Relaxed surfaces of RbSbF6 (R-3)

Miller indices refer to the conventional cell with roughly a = 7.5 Å, c = 7.6 Å. A slab's termination, or an adsorbate's site, needn't be the most stable one. Unless it was free, the lattice is the bulk crystal's, which may come from another functional.

A (11-20) slab (18 F, 3 Rb and 3 Sb atoms), relaxed in r2SCAN+rVV10:
24
Lattice="5.0084 0 0 -1.2137 6.5281 0 0 0 26.373" pbc="T T F"
F 2.761 4.114 7.961
F 0.406 2.792 8.364
F 2.647 1.562 8.976
Sb 1.906 3.26 9.406
Rb 5.002 0.005 9.475
F 1.15 4.952 9.844
F 3.405 3.691 10.488
F 1.051 2.459 10.901
F 3.374 0.781 11.696
F -0.237 6.12 12.142
F 1.985 4.821 12.753
Sb 2.504 0 13.186
Rb -0.607 3.264 13.186
F 1.81 1.707 13.62
F 4.032 0.408 14.231
F 0.42 5.747 14.677
F 2.744 4.069 15.472
F 0.389 2.837 15.885
F 2.645 1.576 16.529
Rb -1.208 6.523 16.898
Sb 1.888 3.268 16.967
F 1.147 4.966 17.397
F 3.389 3.736 18.009
F 1.033 2.414 18.412

A (10-10) slab (30 F, 5 Rb and 5 Sb atoms), relaxed in r2SCAN+rVV10 with the first 14 atoms held:
40
Lattice="7.4998 0 0 0 7.5508 0 0 0 27.4873" pbc="T T F"
F 6.013 5.172 11.931
F 4.188 0.138 12.28
F 2.701 2.379 12.632
F 1.049 5.172 12.69
F 7.062 7.413 13.042
F 5.236 2.379 13.391
Sb 3.75 1.258 13.744
Rb 3.75 5.034 13.744
F 2.263 0.138 14.096
F 0.438 2.655 14.445
F 6.451 4.896 14.797
F 4.798 0.138 14.855
F 3.312 2.379 15.207
F 1.487 4.896 15.556
F 4.162 2.538 7.967
F 2.728 4.853 8.296
F 5.236 4.818 9.065
Sb 3.745 3.706 9.392
Rb 3.772 7.456 9.478
F 2.253 2.584 9.764
F 0.452 5.18 10.125
F 4.807 2.577 10.504
F 6.456 7.426 10.464
F 3.312 4.805 10.883
F 1.478 7.429 11.204
Rb 0.003 2.547 11.581
Sb 0 6.29 11.574
Sb 0 3.778 15.914
Rb 7.496 7.521 15.906
F 6.022 2.639 16.284
F 4.188 5.263 16.605
F 1.044 2.642 17.024
F 2.692 7.491 16.984
F 7.047 4.887 17.362
F 5.247 7.484 17.723
Rb 3.728 2.612 18.01
Sb 3.755 6.362 18.096
F 2.264 5.249 18.422
F 4.772 5.214 19.192
F 3.338 7.53 19.521

A (01-12) slab (24 F, 4 Rb and 4 Sb atoms), relaxed in r2SCAN+rVV10:
32
Lattice="5.0084 0 0 0 7.4998 0 0 0 29.1012" pbc="T T F"
F 2.058 4.194 7.949
F 0.472 2.203 8.873
F 4.818 4.853 9.242
Sb 1.3 3.745 9.601
Rb 3.765 0.004 9.724
F 2.816 2.686 10.065
F 2.173 5.228 10.429
F 1.381 0.415 11.226
F 0.59 3.318 11.314
F 4.822 6.013 12.154
F 4.175 1.042 12.521
Rb 3.183 3.745 12.867
Sb 0.689 7.494 12.945
F 2.215 6.45 13.348
F 1.559 1.487 13.717
F 0.77 4.182 14.45
F 4.999 7.067 14.651
F 4.209 2.262 15.385
F 3.554 4.8 15.753
Rb 2.586 0.005 16.234
Sb 0.071 3.755 16.156
F 1.593 2.708 16.58
F 0.946 5.237 16.947
F 0.17 0.432 17.787
F 4.388 3.334 17.875
F 3.596 6.021 18.672
F 2.953 1.064 19.037
Rb 2.003 3.745 19.377
Sb 4.469 0.005 19.5
F 0.95 6.396 19.859
F 0.288 1.547 20.229
F 3.711 7.055 21.152

A (12-32) slab (30 F, 5 Rb and 5 Sb atoms), relaxed in r2SCAN+rVV10:
40
Lattice="6.64 0 0 -0.9155 8.9718 0 0 0 27.4327" pbc="T T F"
F 4.695 1.747 7.961
F 4.289 8.192 8.86
F 0.448 1.176 9.09
Sb 5.273 0.974 9.57
Rb 4.783 5.473 9.673
F 0.425 7.378 9.978
F 3.49 0.857 10.188
F 5.395 2.733 10.333
F 0.99 4.99 10.883
F 2.86 6.917 11.105
F 5.875 0.277 11.243
Sb 1.047 6.74 11.635
Rb 1.466 2.203 11.667
F 3.719 4.299 12.058
F 5.881 6.54 12.183
F 1.141 8.473 12.389
F 4.217 1.874 13.005
F 6.151 3.77 13.147
F 1.656 6.047 13.289
Sb 4.351 3.621 13.716
Rb 3.893 8.107 13.716
F 0.406 1.196 14.144
F 2.551 3.473 14.286
F 4.485 5.368 14.428
F 0.006 7.741 15.044
F 2.822 0.703 15.25
F 4.983 2.944 15.374
Sb 1.015 0.503 15.797
Rb 0.596 5.039 15.766
F 2.827 6.966 16.189
F 5.842 0.326 16.328
F 1.072 2.252 16.55
F 3.308 4.51 17.1
F 5.213 6.385 17.244
F 0.722 8.837 17.455
Rb 3.919 1.77 17.76
Sb 3.43 6.269 17.863
F 1.615 6.067 18.343
F 3.498 8.023 18.572
F 4.008 5.496 19.472

A (11-20) slab (30 F, 5 Rb and 5 Sb atoms), relaxed in r2SCAN+rVV10 with the first 14 atoms held:
40
Lattice="5.0084 0 0 -1.2137 6.5281 0 0 0 33.8728" pbc="T T F"
F 1.802 1.705 13.625
F 4.028 0.411 14.235
F 0.422 5.736 14.673
F 2.765 4.056 15.45
F 0.373 2.853 15.888
F 2.599 1.559 16.498
Rb 0 0 16.936
Sb 1.897 3.264 16.936
F 1.195 4.969 17.374
F 3.421 3.675 17.985
F 1.029 2.472 18.423
F 3.372 0.792 19.2
F -0.234 6.118 19.638
F 1.993 4.824 20.248
F 2.758 4.114 7.953
F 0.403 2.792 8.36
F 2.646 1.563 8.971
Sb 1.905 3.26 9.399
Rb 4.999 0.005 9.475
F 1.149 4.953 9.838
F 3.404 3.693 10.48
F 1.052 2.459 10.897
F 3.372 0.787 11.699
F -0.235 6.121 12.139
F 1.989 4.824 12.747
Sb 2.504 0 13.189
Rb -0.602 3.264 13.167
Sb 2.505 0 20.684
Rb 4.397 3.265 20.706
F 1.805 1.704 21.126
F 4.03 0.407 21.733
F 0.423 5.741 22.174
F 2.743 4.069 22.976
F 0.39 2.835 23.392
F 2.646 1.575 24.034
Rb -1.205 6.523 24.398
Sb 1.89 3.268 24.474
F 1.149 4.965 24.902
F 3.391 3.736 25.513
F 1.036 2.414 25.919
